Relaxed structures from a DFT study of an adlayer of atomic P on Co/Si-terminated CoSi2(110)

They can include metastable forms and reference structures, such as a clean host or a free molecule. Learned potentials proposed many of the starting structures, and made any amorphous part.

A slab (Co30PSi60), relaxed in rev-vdW-DF2 with the first 54 atoms held:
91
Lattice="11.3475 0 0 -3.7825 10.6985 0 0 0 22.5" pbc="T T F"
Co 0 0 6
Si 6.935 0.446 6
Si 9.456 1.337 6
Co 5.043 1.783 6
Si 0.63 2.229 6
Si 3.152 3.12 6
Co -1.261 3.566 6
Si 5.674 4.012 6
Si 8.195 4.904 6
Co 3.783 5.349 6
Si -0.63 5.795 6
Si 1.891 6.687 6
Co -2.522 7.132 6
Si 4.413 7.578 6
Si 6.935 8.47 6
Co 2.522 8.915 6
Si -1.891 9.361 6
Si 0.63 10.253 6
Si 1.261 0.446 7.891
Co 8.195 0.892 7.891
Si 3.783 1.337 7.891
Si 6.304 2.229 7.891
Co 1.891 2.675 7.891
Si 8.826 3.12 7.891
Si 0 4.012 7.891
Co 6.935 4.458 7.891
Si 2.522 4.904 7.891
Si 5.043 5.795 7.891
Co 0.63 6.241 7.891
Si 7.565 6.687 7.891
Si -1.261 7.578 7.891
Co 5.674 8.024 7.891
Si 1.261 8.47 7.891
Si 3.782 9.361 7.891
Co -0.63 9.807 7.891
Si 6.304 10.253 7.891
Co 0 0 9.783
Si 6.935 0.446 9.783
Si 9.456 1.337 9.783
Co 5.043 1.783 9.783
Si 0.63 2.229 9.783
Si 3.152 3.12 9.783
Co -1.261 3.566 9.783
Si 5.674 4.012 9.783
Si 8.195 4.904 9.783
Co 3.783 5.349 9.783
Si -0.63 5.795 9.783
Si 1.891 6.687 9.783
Co -2.522 7.132 9.783
Si 4.413 7.578 9.783
Si 6.935 8.47 9.783
Co 2.522 8.915 9.783
Si -1.891 9.361 9.783
Si 0.63 10.253 9.783
Co 8.2 0.891 11.634
Si 1.236 0.439 11.714
Si 3.813 1.343 11.687
Si 6.312 2.231 11.669
Co 1.905 2.661 11.663
Si 8.843 3.117 11.701
Si -0.002 3.998 11.692
Co 6.946 4.465 11.658
Si 2.513 4.903 11.664
Si 5.027 5.784 11.685
Co 0.615 6.238 11.653
Si 7.573 6.695 11.695
Si -1.278 7.586 11.694
Co 5.666 8.015 11.652
Si 1.255 8.465 11.664
Si 3.762 9.358 11.689
Co -0.632 9.822 11.664
Si 6.301 10.248 11.69
Si 6.922 0.447 13.524
Si 9.41 1.319 13.548
Si 0.637 2.201 13.527
Si 5.64 3.988 13.501
Si 8.219 4.909 13.516
Co 3.752 5.304 13.541
Si -0.638 5.793 13.528
Si 1.89 6.683 13.542
Si 4.339 7.549 13.494
Si 6.91 8.458 13.532
Co 2.472 8.927 13.542
Si -1.907 9.388 13.527
Co 5.076 1.786 13.586
Si 3.069 3.083 13.648
Co -1.247 3.549 13.577
Co 8.818 7.149 13.58
Si 0.545 10.218 13.645
Co 7.512 10.681 13.578
P 3.591 1.267 15.114

A slab (Co30P3Si60), relaxed in rev-vdW-DF2 with the first 54 atoms held:
93
Lattice="11.3475 0 0 -3.7825 10.6985 0 0 0 22.5" pbc="T T F"
Co 0 0 6
Si 6.935 0.446 6
Si 9.456 1.337 6
Co 5.043 1.783 6
Si 0.63 2.229 6
Si 3.152 3.12 6
Co -1.261 3.566 6
Si 5.674 4.012 6
Si 8.195 4.904 6
Co 3.783 5.349 6
Si -0.63 5.795 6
Si 1.891 6.687 6
Co -2.522 7.132 6
Si 4.413 7.578 6
Si 6.935 8.47 6
Co 2.522 8.915 6
Si -1.891 9.361 6
Si 0.63 10.253 6
Si 1.261 0.446 7.891
Co 8.195 0.892 7.891
Si 3.783 1.337 7.891
Si 6.304 2.229 7.891
Co 1.891 2.675 7.891
Si 8.826 3.12 7.891
Si 0 4.012 7.891
Co 6.935 4.458 7.891
Si 2.522 4.904 7.891
Si 5.043 5.795 7.891
Co 0.63 6.241 7.891
Si 7.565 6.687 7.891
Si -1.261 7.578 7.891
Co 5.674 8.024 7.891
Si 1.261 8.47 7.891
Si 3.782 9.361 7.891
Co -0.63 9.807 7.891
Si 6.304 10.253 7.891
Co 0 0 9.783
Si 6.935 0.446 9.783
Si 9.456 1.337 9.783
Co 5.043 1.783 9.783
Si 0.63 2.229 9.783
Si 3.152 3.12 9.783
Co -1.261 3.566 9.783
Si 5.674 4.012 9.783
Si 8.195 4.904 9.783
Co 3.783 5.349 9.783
Si -0.63 5.795 9.783
Si 1.891 6.687 9.783
Co -2.522 7.132 9.783
Si 4.413 7.578 9.783
Si 6.935 8.47 9.783
Co 2.522 8.915 9.783
Si -1.891 9.361 9.783
Si 0.63 10.253 9.783
Co 8.186 0.894 11.63
Co 6.933 4.456 11.625
Co 0.637 6.242 11.628
Co 5.672 8.02 11.632
Co -0.619 9.803 11.635
Si 1.256 0.438 11.69
Si 3.799 1.345 11.706
Si 6.27 2.225 11.704
Co 1.89 2.685 11.663
Si 8.846 3.122 11.704
Si -0.031 4.009 11.708
Si 2.552 4.916 11.704
Si 5.021 5.781 11.7
Si 7.583 6.697 11.706
Si -1.295 7.571 11.707
Si 1.313 8.481 11.715
Si 3.75 9.352 11.715
Si 6.323 10.261 11.692
Si 7.104 0.475 13.532
Si 0.582 2.251 13.503
Si 3.188 3.139 13.514
Si 4.577 7.679 13.532
Si 0.493 10.134 13.535
Co 0.013 0.006 13.556
Si 9.468 1.353 13.561
Co 5.049 1.748 13.629
Co 10.045 3.615 13.633
Si 5.628 3.993 13.554
Si 7.96 4.814 13.554
Co 3.782 5.388 13.623
Si -0.472 5.864 13.562
Si 1.764 6.691 13.554
Co 8.825 7.073 13.635
Si 6.959 8.467 13.555
Si -1.902 9.327 13.56
Co 2.542 8.925 13.7
P 5.644 0.073 15.196
P 9.408 5.338 15.177
P 3.233 7.066 15.211

A slab (Co30P3Si60), relaxed in rev-vdW-DF2 with the first 54 atoms held:
93
Lattice="11.3475 0 0 -3.7825 10.6985 0 0 0 22.5" pbc="T T F"
Co 0 0 6
Si 6.935 0.446 6
Si 9.456 1.337 6
Co 5.043 1.783 6
Si 0.63 2.229 6
Si 3.152 3.12 6
Co -1.261 3.566 6
Si 5.674 4.012 6
Si 8.195 4.904 6
Co 3.783 5.349 6
Si -0.63 5.795 6
Si 1.891 6.687 6
Co -2.522 7.132 6
Si 4.413 7.578 6
Si 6.935 8.47 6
Co 2.522 8.915 6
Si -1.891 9.361 6
Si 0.63 10.253 6
Si 1.261 0.446 7.891
Co 8.195 0.892 7.891
Si 3.783 1.337 7.891
Si 6.304 2.229 7.891
Co 1.891 2.675 7.891
Si 8.826 3.12 7.891
Si 0 4.012 7.891
Co 6.935 4.458 7.891
Si 2.522 4.904 7.891
Si 5.043 5.795 7.891
Co 0.63 6.241 7.891
Si 7.565 6.687 7.891
Si -1.261 7.578 7.891
Co 5.674 8.024 7.891
Si 1.261 8.47 7.891
Si 3.782 9.361 7.891
Co -0.63 9.807 7.891
Si 6.304 10.253 7.891
Co 0 0 9.783
Si 6.935 0.446 9.783
Si 9.456 1.337 9.783
Co 5.043 1.783 9.783
Si 0.63 2.229 9.783
Si 3.152 3.12 9.783
Co -1.261 3.566 9.783
Si 5.674 4.012 9.783
Si 8.195 4.904 9.783
Co 3.783 5.349 9.783
Si -0.63 5.795 9.783
Si 1.891 6.687 9.783
Co -2.522 7.132 9.783
Si 4.413 7.578 9.783
Si 6.935 8.47 9.783
Co 2.522 8.915 9.783
Si -1.891 9.361 9.783
Si 0.63 10.253 9.783
Co 1.897 2.68 11.609
Co 0.625 6.257 11.614
Co 5.665 8.041 11.63
Si 1.255 0.452 11.691
Co 8.19 0.905 11.651
Si 3.783 1.339 11.697
Si 6.272 2.217 11.667
Si 8.864 3.128 11.691
Si -0.003 4.005 11.691
Si 2.524 4.924 11.694
Si 5.015 5.811 11.678
Si 7.579 6.683 11.695
Si -1.298 7.563 11.687
Si 1.298 8.488 11.711
Si 3.758 9.374 11.692
Co -0.629 9.791 11.679
Si 6.323 10.266 11.684
Co 6.94 4.46 11.756
Si 9.493 1.363 13.485
Si 0.669 2.238 13.525
Si 3.092 3.153 13.528
Si 5.481 4.063 13.498
Si -0.528 5.812 13.538
Si 4.602 7.654 13.526
Si -1.937 9.314 13.492
Si 0.699 10.283 13.501
Co 0.009 0.017 13.571
Si 7.003 0.49 13.599
Co 5.028 1.832 13.596
Co -1.186 3.576 13.616
Co 3.712 5.446 13.599
Si 1.666 6.699 13.6
Co 8.812 7.11 13.597
Si 6.964 8.485 13.555
Co 2.561 8.933 13.629
Si 7.907 4.079 13.852
P 6.696 2.425 15.029
P 9.248 5.36 15.112
P 3.178 7.18 15.186

A slab (Co30P3Si60), relaxed in rev-vdW-DF2 with the first 54 atoms held:
93
Lattice="11.3475 0 0 -3.7825 10.6985 0 0 0 22.5" pbc="T T F"
Co 0 0 6
Si 6.935 0.446 6
Si 9.456 1.337 6
Co 5.043 1.783 6
Si 0.63 2.229 6
Si 3.152 3.12 6
Co -1.261 3.566 6
Si 5.674 4.012 6
Si 8.195 4.904 6
Co 3.783 5.349 6
Si -0.63 5.795 6
Si 1.891 6.687 6
Co -2.522 7.132 6
Si 4.413 7.578 6
Si 6.935 8.47 6
Co 2.522 8.915 6
Si -1.891 9.361 6
Si 0.63 10.253 6
Si 1.261 0.446 7.891
Co 8.195 0.892 7.891
Si 3.783 1.337 7.891
Si 6.304 2.229 7.891
Co 1.891 2.675 7.891
Si 8.826 3.12 7.891
Si 0 4.012 7.891
Co 6.935 4.458 7.891
Si 2.522 4.904 7.891
Si 5.043 5.795 7.891
Co 0.63 6.241 7.891
Si 7.565 6.687 7.891
Si -1.261 7.578 7.891
Co 5.674 8.024 7.891
Si 1.261 8.47 7.891
Si 3.782 9.361 7.891
Co -0.63 9.807 7.891
Si 6.304 10.253 7.891
Co 0 0 9.783
Si 6.935 0.446 9.783
Si 9.456 1.337 9.783
Co 5.043 1.783 9.783
Si 0.63 2.229 9.783
Si 3.152 3.12 9.783
Co -1.261 3.566 9.783
Si 5.674 4.012 9.783
Si 8.195 4.904 9.783
Co 3.783 5.349 9.783
Si -0.63 5.795 9.783
Si 1.891 6.687 9.783
Co -2.522 7.132 9.783
Si 4.413 7.578 9.783
Si 6.935 8.47 9.783
Co 2.522 8.915 9.783
Si -1.891 9.361 9.783
Si 0.63 10.253 9.783
Co 8.201 0.894 11.644
Co 1.886 2.672 11.643
Co 6.941 4.461 11.644
Co 0.625 6.238 11.644
Co 5.679 8.027 11.643
Co -0.636 9.804 11.643
Si 1.226 0.433 11.701
Si 3.801 1.342 11.697
Si 6.285 2.224 11.697
Si 8.86 3.132 11.701
Si -0.035 4 11.701
Si 2.541 4.908 11.697
Si 5.024 5.79 11.697
Si 7.6 6.699 11.702
Si -1.296 7.566 11.701
Si 1.28 8.475 11.697
Si 3.763 9.356 11.697
Si 6.339 10.265 11.701
Si 6.939 0.448 13.549
Si 9.366 1.306 13.5
Si 0.722 2.26 13.5
Si 3.147 3.118 13.549
Si 5.678 4.014 13.549
Si 8.105 4.873 13.5
Si -0.54 5.827 13.5
Si 1.886 6.684 13.55
Si 4.419 7.581 13.55
Si 6.841 8.438 13.501
Si -1.799 9.393 13.501
Si 0.625 10.251 13.55
Co 5.044 1.783 13.578
Co 3.782 5.349 13.578
Co 2.521 8.916 13.578
Co 0 0 13.665
Co -1.261 3.567 13.665
Co -2.522 7.132 13.665
P -0.631 1.784 15.233
P -1.891 5.348 15.233
P -3.153 8.916 15.232

A slab (Co30P3Si60), relaxed in rev-vdW-DF2 with the first 54 atoms held:
93
Lattice="11.3475 0 0 -3.7825 10.6985 0 0 0 22.5" pbc="T T F"
Co 0 0 6
Si 6.935 0.446 6
Si 9.456 1.337 6
Co 5.043 1.783 6
Si 0.63 2.229 6
Si 3.152 3.12 6
Co -1.261 3.566 6
Si 5.674 4.012 6
Si 8.195 4.904 6
Co 3.783 5.349 6
Si -0.63 5.795 6
Si 1.891 6.687 6
Co -2.522 7.132 6
Si 4.413 7.578 6
Si 6.935 8.47 6
Co 2.522 8.915 6
Si -1.891 9.361 6
Si 0.63 10.253 6
Si 1.261 0.446 7.891
Co 8.195 0.892 7.891
Si 3.783 1.337 7.891
Si 6.304 2.229 7.891
Co 1.891 2.675 7.891
Si 8.826 3.12 7.891
Si 0 4.012 7.891
Co 6.935 4.458 7.891
Si 2.522 4.904 7.891
Si 5.043 5.795 7.891
Co 0.63 6.241 7.891
Si 7.565 6.687 7.891
Si -1.261 7.578 7.891
Co 5.674 8.024 7.891
Si 1.261 8.47 7.891
Si 3.782 9.361 7.891
Co -0.63 9.807 7.891
Si 6.304 10.253 7.891
Co 0 0 9.783
Si 6.935 0.446 9.783
Si 9.456 1.337 9.783
Co 5.043 1.783 9.783
Si 0.63 2.229 9.783
Si 3.152 3.12 9.783
Co -1.261 3.566 9.783
Si 5.674 4.012 9.783
Si 8.195 4.904 9.783
Co 3.783 5.349 9.783
Si -0.63 5.795 9.783
Si 1.891 6.687 9.783
Co -2.522 7.132 9.783
Si 4.413 7.578 9.783
Si 6.935 8.47 9.783
Co 2.522 8.915 9.783
Si -1.891 9.361 9.783
Si 0.63 10.253 9.783
Co 8.192 0.887 11.631
Co 0.634 6.245 11.631
Co 5.667 8.014 11.627
Co -0.624 9.817 11.626
Si 1.24 0.433 11.705
Si 3.817 1.351 11.703
Si 6.291 2.228 11.701
Co 1.892 2.667 11.656
Si 8.841 3.12 11.694
Si -0.015 4.012 11.694
Co 6.934 4.465 11.656
Si 2.535 4.905 11.701
Si 5.009 5.782 11.703
Si 7.586 6.699 11.705
Si -1.287 7.571 11.701
Si 1.301 8.49 11.711
Si 3.743 9.341 11.711
Si 6.33 10.26 11.701
Si 7.133 0.448 13.531
Si 0.613 2.194 13.503
Si 3.195 3.124 13.504
Si 5.631 4.008 13.504
Si 8.213 4.938 13.503
Si 1.693 6.684 13.531
Si 4.497 7.642 13.547
Si 0.546 10.189 13.547
Si 9.493 1.323 13.555
Co 5.077 1.763 13.622
Co -1.261 3.566 13.568
Co 3.749 5.369 13.622
Si -0.667 5.809 13.555
Co 8.805 7.185 13.626
Si 6.745 8.418 13.566
Si -1.702 9.413 13.566
Co -3.762 10.646 13.626
Co 2.522 8.915 13.687
P 5.707 0.102 15.215
P 3.118 7.029 15.215
P -3.152 8.915 15.193

A slab (Co30P6Si60), relaxed in rev-vdW-DF2 with the first 54 atoms held:
96
Lattice="11.3475 0 0 -3.7825 10.6985 0 0 0 22.5" pbc="T T F"
Co 0 0 6
Si 6.935 0.446 6
Si 9.456 1.337 6
Co 5.043 1.783 6
Si 0.63 2.229 6
Si 3.152 3.12 6
Co -1.261 3.566 6
Si 5.674 4.012 6
Si 8.195 4.904 6
Co 3.783 5.349 6
Si -0.63 5.795 6
Si 1.891 6.687 6
Co -2.522 7.132 6
Si 4.413 7.578 6
Si 6.935 8.47 6
Co 2.522 8.915 6
Si -1.891 9.361 6
Si 0.63 10.253 6
Si 1.261 0.446 7.891
Co 8.195 0.892 7.891
Si 3.783 1.337 7.891
Si 6.304 2.229 7.891
Co 1.891 2.675 7.891
Si 8.826 3.12 7.891
Si 0 4.012 7.891
Co 6.935 4.458 7.891
Si 2.522 4.904 7.891
Si 5.043 5.795 7.891
Co 0.63 6.241 7.891
Si 7.565 6.687 7.891
Si -1.261 7.578 7.891
Co 5.674 8.024 7.891
Si 1.261 8.47 7.891
Si 3.782 9.361 7.891
Co -0.63 9.807 7.891
Si 6.304 10.253 7.891
Co 0 0 9.783
Si 6.935 0.446 9.783
Si 9.456 1.337 9.783
Co 5.043 1.783 9.783
Si 0.63 2.229 9.783
Si 3.152 3.12 9.783
Co -1.261 3.566 9.783
Si 5.674 4.012 9.783
Si 8.195 4.904 9.783
Co 3.783 5.349 9.783
Si -0.63 5.795 9.783
Si 1.891 6.687 9.783
Co -2.522 7.132 9.783
Si 4.413 7.578 9.783
Si 6.935 8.47 9.783
Co 2.522 8.915 9.783
Si -1.891 9.361 9.783
Si 0.63 10.253 9.783
Si 1.22 0.432 11.694
Co 8.196 0.892 11.661
Si 3.823 1.351 11.694
Si 6.264 2.215 11.694
Co 1.891 2.675 11.661
Si 8.867 3.134 11.694
Si -0.041 3.999 11.693
Co 6.935 4.457 11.661
Si 2.562 4.917 11.693
Si 5.003 5.781 11.693
Co 0.63 6.241 11.662
Si 7.606 6.7 11.693
Si -1.301 7.565 11.693
Co 5.674 8.023 11.661
Si 1.301 8.483 11.693
Si 3.742 9.347 11.693
Co -0.63 9.807 11.661
Si 6.345 10.267 11.693
Si 6.992 0.465 13.49
Si 9.4 1.319 13.49
Si 0.686 2.249 13.489
Si 3.095 3.099 13.491
Si 5.73 4.032 13.489
Si 8.139 4.885 13.489
Si -0.574 5.815 13.49
Si 1.837 6.667 13.488
Si 4.469 7.599 13.49
Si 6.879 8.451 13.489
Si -1.835 9.381 13.489
Si 0.574 10.233 13.49
Co 0.001 0 13.669
Co 5.043 1.783 13.668
Co -1.261 3.567 13.669
Co 3.783 5.348 13.669
Co -2.522 7.133 13.668
Co 2.522 8.915 13.669
P 5.673 0 15.254
P -0.631 1.783 15.254
P 4.413 3.566 15.253
P -1.892 5.35 15.254
P 3.151 7.13 15.254
P -3.152 8.916 15.254

A slab (Co30P6Si60), relaxed in rev-vdW-DF2 with the first 54 atoms held:
96
Lattice="11.3475 0 0 -3.7825 10.6985 0 0 0 22.5" pbc="T T F"
Co 0 0 6
Si 6.935 0.446 6
Si 9.456 1.337 6
Co 5.043 1.783 6
Si 0.63 2.229 6
Si 3.152 3.12 6
Co -1.261 3.566 6
Si 5.674 4.012 6
Si 8.195 4.904 6
Co 3.783 5.349 6
Si -0.63 5.795 6
Si 1.891 6.687 6
Co -2.522 7.132 6
Si 4.413 7.578 6
Si 6.935 8.47 6
Co 2.522 8.915 6
Si -1.891 9.361 6
Si 0.63 10.253 6
Si 1.261 0.446 7.891
Co 8.195 0.892 7.891
Si 3.783 1.337 7.891
Si 6.304 2.229 7.891
Co 1.891 2.675 7.891
Si 8.826 3.12 7.891
Si 0 4.012 7.891
Co 6.935 4.458 7.891
Si 2.522 4.904 7.891
Si 5.043 5.795 7.891
Co 0.63 6.241 7.891
Si 7.565 6.687 7.891
Si -1.261 7.578 7.891
Co 5.674 8.024 7.891
Si 1.261 8.47 7.891
Si 3.782 9.361 7.891
Co -0.63 9.807 7.891
Si 6.304 10.253 7.891
Co 0 0 9.783
Si 6.935 0.446 9.783
Si 9.456 1.337 9.783
Co 5.043 1.783 9.783
Si 0.63 2.229 9.783
Si 3.152 3.12 9.783
Co -1.261 3.566 9.783
Si 5.674 4.012 9.783
Si 8.195 4.904 9.783
Co 3.783 5.349 9.783
Si -0.63 5.795 9.783
Si 1.891 6.687 9.783
Co -2.522 7.132 9.783
Si 4.413 7.578 9.783
Si 6.935 8.47 9.783
Co 2.522 8.915 9.783
Si -1.891 9.361 9.783
Si 0.63 10.253 9.783
Si -0.007 4.028 11.65
Si 2.497 4.943 11.638
Si 5.063 5.777 11.643
Co 0.597 6.243 11.63
Si 1.261 8.439 11.621
Si 3.825 9.403 11.568
Si 1.28 0.459 11.672
Co 8.187 0.886 11.688
Si 3.789 1.355 11.67
Si 6.305 2.221 11.67
Co 1.935 2.696 11.679
Si 8.845 3.103 11.654
Co 6.941 4.447 11.71
Si 7.559 6.697 11.691
Si -1.274 7.567 11.695
Co 5.633 7.998 11.748
Co -0.595 9.817 11.732
Si 6.335 10.261 11.705
Co 2.808 8.452 13.352
Si 6.931 0.316 13.535
Si 9.502 1.386 13.461
Si 0.641 2.302 13.476
Co -1.214 3.568 13.52
Si 5.585 4.003 13.537
Co 3.722 5.585 13.502
Co 0.048 0.134 13.621
Co 5.034 1.676 13.576
Si 3.14 3.302 13.555
Si 8.248 4.809 13.551
Si -0.683 5.825 13.582
Co 8.745 7.224 13.588
Si 6.961 8.621 13.597
Si -1.841 9.358 13.567
Si 0.761 10.129 13.556
Si 1.654 6.505 13.721
Si 4.813 7.658 14.035
P 1.685 0.27 15.188
P 3.389 1.703 15.165
P 5.393 5.685 15.233
P 7.597 6.163 15.204
P 1.42 8.666 15.205
P 3.534 9.487 15.277

A slab (Co30P9Si60), relaxed in rev-vdW-DF2 with the first 54 atoms held:
99
Lattice="11.3475 0 0 -3.7825 10.6985 0 0 0 22.5" pbc="T T F"
Co 0 0 6
Si 6.935 0.446 6
Si 9.456 1.337 6
Co 5.043 1.783 6
Si 0.63 2.229 6
Si 3.152 3.12 6
Co -1.261 3.566 6
Si 5.674 4.012 6
Si 8.195 4.904 6
Co 3.783 5.349 6
Si -0.63 5.795 6
Si 1.891 6.687 6
Co -2.522 7.132 6
Si 4.413 7.578 6
Si 6.935 8.47 6
Co 2.522 8.915 6
Si -1.891 9.361 6
Si 0.63 10.253 6
Si 1.261 0.446 7.891
Co 8.195 0.892 7.891
Si 3.783 1.337 7.891
Si 6.304 2.229 7.891
Co 1.891 2.675 7.891
Si 8.826 3.12 7.891
Si 0 4.012 7.891
Co 6.935 4.458 7.891
Si 2.522 4.904 7.891
Si 5.043 5.795 7.891
Co 0.63 6.241 7.891
Si 7.565 6.687 7.891
Si -1.261 7.578 7.891
Co 5.674 8.024 7.891
Si 1.261 8.47 7.891
Si 3.782 9.361 7.891
Co -0.63 9.807 7.891
Si 6.304 10.253 7.891
Co 0 0 9.783
Si 6.935 0.446 9.783
Si 9.456 1.337 9.783
Co 5.043 1.783 9.783
Si 0.63 2.229 9.783
Si 3.152 3.12 9.783
Co -1.261 3.566 9.783
Si 5.674 4.012 9.783
Si 8.195 4.904 9.783
Co 3.783 5.349 9.783
Si -0.63 5.795 9.783
Si 1.891 6.687 9.783
Co -2.522 7.132 9.783
Si 4.413 7.578 9.783
Si 6.935 8.47 9.783
Co 2.522 8.915 9.783
Si -1.891 9.361 9.783
Si 0.63 10.253 9.783
Si 3.732 1.319 11.598
Si 2.513 4.908 11.64
Co 0.641 6.245 11.606
Si 1.235 0.43 11.68
Co 8.177 0.904 11.725
Si 6.286 2.231 11.667
Co 1.876 2.668 11.702
Si 8.845 3.141 11.675
Si -0.022 4.046 11.659
Co 6.933 4.463 11.733
Si 5.01 5.798 11.685
Si 7.587 6.683 11.679
Si -1.264 7.536 11.67
Co 5.711 8.024 11.704
Si 1.292 8.455 11.653
Si 3.781 9.361 11.674
Co -0.631 9.783 11.714
Si 6.298 10.269 11.659
Si 5.528 3.917 13.45
Co 4.888 1.741 13.504
Si 0.494 2.297 13.479
Si -0.58 5.866 13.537
Si 4.465 7.542 13.528
Si 6.995 8.556 13.516
Si -1.889 9.283 13.534
Co -0.033 0.107 13.598
Si 6.828 0.499 13.551
Si 9.404 1.39 13.594
Co -1.263 3.716 13.59
Co 3.67 5.349 13.564
Si 1.798 6.648 13.56
Co 8.807 7.106 13.61
Co 2.574 8.757 13.55
Si 0.594 10.195 13.594
Si 2.943 3.057 13.692
Si 7.96 4.755 13.764
P 1.57 0.077 15.211
P 3.469 1.252 15.192
P 8.719 2.986 15.152
P 7.609 6.471 15.328
P 2.599 4.674 15.395
P 1.304 8.999 15.439
P 3.322 9.9 15.413
P 4.857 4.797 15.538
P 5.464 6.97 15.584

A slab (Co30P9Si60), relaxed in rev-vdW-DF2 with the first 54 atoms held:
99
Lattice="11.3475 0 0 -3.7825 10.6985 0 0 0 22.5" pbc="T T F"
Co 0 0 6
Si 6.935 0.446 6
Si 9.456 1.337 6
Co 5.043 1.783 6
Si 0.63 2.229 6
Si 3.152 3.12 6
Co -1.261 3.566 6
Si 5.674 4.012 6
Si 8.195 4.904 6
Co 3.783 5.349 6
Si -0.63 5.795 6
Si 1.891 6.687 6
Co -2.522 7.132 6
Si 4.413 7.578 6
Si 6.935 8.47 6
Co 2.522 8.915 6
Si -1.891 9.361 6
Si 0.63 10.253 6
Si 1.261 0.446 7.891
Co 8.195 0.892 7.891
Si 3.783 1.337 7.891
Si 6.304 2.229 7.891
Co 1.891 2.675 7.891
Si 8.826 3.12 7.891
Si 0 4.012 7.891
Co 6.935 4.458 7.891
Si 2.522 4.904 7.891
Si 5.043 5.795 7.891
Co 0.63 6.241 7.891
Si 7.565 6.687 7.891
Si -1.261 7.578 7.891
Co 5.674 8.024 7.891
Si 1.261 8.47 7.891
Si 3.782 9.361 7.891
Co -0.63 9.807 7.891
Si 6.304 10.253 7.891
Co 0 0 9.783
Si 6.935 0.446 9.783
Si 9.456 1.337 9.783
Co 5.043 1.783 9.783
Si 0.63 2.229 9.783
Si 3.152 3.12 9.783
Co -1.261 3.566 9.783
Si 5.674 4.012 9.783
Si 8.195 4.904 9.783
Co 3.783 5.349 9.783
Si -0.63 5.795 9.783
Si 1.891 6.687 9.783
Co -2.522 7.132 9.783
Si 4.413 7.578 9.783
Si 6.935 8.47 9.783
Co 2.522 8.915 9.783
Si -1.891 9.361 9.783
Si 0.63 10.253 9.783
Si 8.846 3.119 11.645
Si 0.004 4.026 11.628
Si 2.513 4.92 11.629
Si 5.071 5.793 11.599
Si 1.234 0.448 11.689
Co 8.207 0.905 11.712
Si 3.809 1.365 11.689
Si 6.282 2.211 11.663
Co 1.889 2.67 11.745
Co 6.937 4.432 11.694
Co 0.617 6.265 11.684
Si 7.584 6.663 11.664
Si -1.286 7.577 11.671
Co 5.664 8.016 11.712
Si 1.291 8.47 11.671
Si 3.772 9.373 11.674
Co -0.617 9.817 11.712
Si 6.324 10.265 11.678
Si 6.912 0.487 13.526
Si 3.116 3.309 13.523
Co -1.198 3.559 13.514
Si 5.664 4.029 13.511
Si 8.243 4.803 13.533
Co 3.831 5.468 13.47
Si -0.655 5.782 13.51
Si 1.919 6.666 13.506
Si 6.982 8.423 13.483
Si 0.677 10.269 13.475
Si 9.489 1.376 13.564
Co 8.802 7.1 13.631
Si 4.501 7.649 13.64
Co 2.506 9.01 13.636
Si -1.833 9.341 13.568
Co 7.611 10.533 13.623
Co 5.038 1.825 13.662
Si 0.66 2.225 13.656
P 5.282 5.816 15.159
P -1.058 7.913 15.208
P 1.173 7.938 15.231
P 5.941 10.56 15.248
P 1.343 0.724 15.275
P 7.464 6.133 15.255
P 4.131 9.251 15.261
P 3.603 0.632 15.396
P 4.154 2.767 15.506

A slab (Co30P9Si60), relaxed in rev-vdW-DF2 with the first 54 atoms held:
99
Lattice="11.3475 0 0 -3.7825 10.6985 0 0 0 22.5" pbc="T T F"
Co 0 0 6
Si 6.935 0.446 6
Si 9.456 1.337 6
Co 5.043 1.783 6
Si 0.63 2.229 6
Si 3.152 3.12 6
Co -1.261 3.566 6
Si 5.674 4.012 6
Si 8.195 4.904 6
Co 3.783 5.349 6
Si -0.63 5.795 6
Si 1.891 6.687 6
Co -2.522 7.132 6
Si 4.413 7.578 6
Si 6.935 8.47 6
Co 2.522 8.915 6
Si -1.891 9.361 6
Si 0.63 10.253 6
Si 1.261 0.446 7.891
Co 8.195 0.892 7.891
Si 3.783 1.337 7.891
Si 6.304 2.229 7.891
Co 1.891 2.675 7.891
Si 8.826 3.12 7.891
Si 0 4.012 7.891
Co 6.935 4.458 7.891
Si 2.522 4.904 7.891
Si 5.043 5.795 7.891
Co 0.63 6.241 7.891
Si 7.565 6.687 7.891
Si -1.261 7.578 7.891
Co 5.674 8.024 7.891
Si 1.261 8.47 7.891
Si 3.782 9.361 7.891
Co -0.63 9.807 7.891
Si 6.304 10.253 7.891
Co 0 0 9.783
Si 6.935 0.446 9.783
Si 9.456 1.337 9.783
Co 5.043 1.783 9.783
Si 0.63 2.229 9.783
Si 3.152 3.12 9.783
Co -1.261 3.566 9.783
Si 5.674 4.012 9.783
Si 8.195 4.904 9.783
Co 3.783 5.349 9.783
Si -0.63 5.795 9.783
Si 1.891 6.687 9.783
Co -2.522 7.132 9.783
Si 4.413 7.578 9.783
Si 6.935 8.47 9.783
Co 2.522 8.915 9.783
Si -1.891 9.361 9.783
Si 0.63 10.253 9.783
Co 1.881 2.676 11.647
Si 5.036 5.764 11.643
Si 7.581 6.678 11.643
Si 3.772 9.376 11.632
Si 1.22 0.472 11.696
Si 3.78 1.357 11.671
Si 6.249 2.228 11.694
Si 8.856 3.119 11.685
Si -0.015 3.99 11.675
Co 6.93 4.444 11.697
Si 2.549 4.888 11.671
Co 0.646 6.243 11.674
Si -1.258 7.582 11.655
Co 5.686 8.017 11.682
Si 1.257 8.464 11.663
Co -0.648 9.815 11.735
Si 6.303 10.248 11.652
Co 8.186 0.894 11.75
Si 4.303 7.567 13.335
Si 6.821 0.425 13.487
Si 0.609 2.256 13.538
Si 5.688 4.027 13.549
Si 8.238 4.927 13.463
Si -0.622 5.766 13.466
Co 11.212 0.061 13.587
Co 4.934 1.861 13.592
Si 3.066 3.176 13.556
Co -1.271 3.611 13.639
Si 1.882 6.606 13.574
Co -2.455 7.066 13.554
Si 6.974 8.341 13.577
Co 2.477 8.952 13.605
Si -2.005 9.431 13.552
Si 0.549 10.183 13.641
Si 9.318 1.304 13.685
Co 3.821 5.359 13.653
P -1.196 8.014 15.169
P 1.046 7.99 15.22
P 6.213 9.722 15.234
P 8.873 2.886 15.341
P 4.903 6.441 15.262
P 4.13 8.794 15.297
P 3.911 0.972 15.392
P 6.133 1.256 15.545
P 6.718 3.434 15.581
